Relaxed surfaces of Y2InN (P63/mmc)

Miller indices refer to the conventional cell with roughly a = 3.5 Å, c = 15.5 Å. A slab's termination, or an adsorbate's site, needn't be the most stable one. Unless it was free, the lattice is the bulk crystal's, which may come from another functional.

A (10-10) slab (8 In, 8 N and 16 Y atoms), relaxed in r2SCAN:
32
Lattice="3.5349 0 0 0 15.6939 0 0 0 28.5657" pbc="T T F"
In 1.767 3.923 7.879
Y 0 1.33 8.726
Y 0 6.517 8.726
N 1.767 0.156 9.795
N 1.767 7.691 9.795
In 0 3.923 10.567
Y 0 9.065 10.733
Y 0 14.476 10.733
In 1.767 11.77 11.698
Y 1.767 1.476 11.775
Y 1.767 6.371 11.775
N 0 0.041 12.732
N 0 7.806 12.732
Y 1.767 9.144 13.718
Y 1.767 14.397 13.718
In 1.767 3.923 14.081
In 0 11.77 14.485
Y 0 1.297 14.848
Y 0 6.55 14.848
N 1.767 7.888 15.834
N 1.767 15.653 15.834
Y 0 9.323 16.791
Y 0 14.218 16.791
In 0 3.923 16.868
Y 1.767 1.218 17.832
Y 1.767 6.629 17.832
In 1.767 11.77 17.999
N 0 8.003 18.771
N 0 15.538 18.771
Y 1.767 9.177 19.839
Y 1.767 14.364 19.839
In 0 11.77 20.687

A (0001) slab (2 In, 2 N and 4 Y atoms), relaxed in r2SCAN with the first 3 atoms held:
8
Lattice="3.5349 0 0 -1.7675 3.0613 0 0 0 28.4012" pbc="T T F"
N 0 0 11.573
Y 0 2.041 12.904
In 1.767 1.02 15.497
In 0 2.041 7.668
Y 1.767 1.02 10.224
Y 0 2.041 18.125
N 0 0 19.395
Y 1.767 1.02 20.796

A (20-21) slab (14 In, 14 N and 28 Y atoms), relaxed in r2SCAN with the first 25 atoms held:
56
Lattice="3.5349 0 0 1.7675 31.5368 0 0 0 27.9975" pbc="T T F"
Y 1.767 16.449 11.717
N 3.535 7.216 11.842
Y 3.535 29.519 11.966
Y 1.767 21.61 12.22
In 1.767 3.212 12.476
N 3.535 15.025 12.603
In 1.767 26.839 12.73
Y 1.767 8.441 12.986
Y 3.535 0.532 13.24
N 3.535 22.835 13.365
Y 1.767 13.602 13.49
Y 3.535 5.693 13.744
In 1.767 18.831 14
N 3.535 30.645 14.127
In 3.535 10.922 14.254
Y 1.767 24.061 14.51
Y 3.535 16.152 14.764
N 1.767 6.918 14.889
Y 1.767 29.222 15.013
Y 3.535 21.313 15.267
In 3.535 2.914 15.523
N 1.767 14.728 15.65
In 3.535 26.542 15.777
Y 3.535 8.144 16.033
Y 1.767 0.235 16.287
Y 3.535 6.276 7.857
In 1.767 19.391 8.217
Y 3.535 16.707 8.733
N 1.767 7.343 8.813
Y 3.535 21.924 9.237
In 3.535 3.415 9.461
N 1.767 15.397 9.638
Y 3.535 8.681 9.982
Y 1.767 0.798 10.258
N 1.767 23.065 10.383
Y 3.535 13.917 10.457
Y 1.767 5.934 10.748
In 3.535 19.131 10.92
In 1.767 11.211 11.23
N 1.767 31.006 11.152
Y 3.535 24.332 11.447
N 1.767 22.693 16.315
Y 3.535 13.231 16.509
Y 1.767 5.423 16.778
In 3.535 18.503 16.89
N 1.767 30.3 17.094
In 1.767 10.586 17.362
Y 3.535 23.703 17.492
Y 1.767 15.779 17.777
N 3.535 6.697 17.877
Y 3.535 28.981 17.989
In 1.767 26.282 18.491
N 3.535 14.309 18.595
Y 1.767 7.796 19.025
Y 1.767 13.013 19.515
In 3.535 10.332 20.05

A (10-11) slab (8 In, 8 N and 16 Y atoms), relaxed in r2SCAN with the first 13 atoms held:
32
Lattice="3.5349 0 0 1.7675 15.9897 0 0 0 28.3247" pbc="T T F"
N 1.767 14.818 11.907
Y 1.767 5.419 12.153
Y 3.535 13.316 12.653
In 1.767 10.576 13.159
N 3.535 6.53 13.409
In 1.767 2.483 13.659
Y 1.767 15.733 14.165
Y 1.767 7.64 14.665
N 3.535 14.231 14.911
Y 3.535 4.833 15.157
Y 1.767 12.73 15.658
In 3.535 9.99 16.163
N 1.767 5.943 16.414
In 1.767 3.587 7.927
Y 3.535 0.884 8.219
N 3.535 15.497 9.02
Y 3.535 6.017 9.162
Y 1.767 13.963 9.694
In 3.535 11.178 10.318
N 1.767 6.939 10.439
In 3.535 3.104 10.591
Y 1.767 0.394 11.193
Y 3.535 8.22 11.546
In 3.535 1.905 16.645
Y 3.535 15.124 17.156
Y 3.535 7.107 17.617
N 1.767 13.558 17.835
Y 1.767 4.301 18.126
Y 3.535 12.168 18.608
In 1.767 9.497 19.101
N 3.535 5.53 19.416
Y 1.767 6.501 20.466
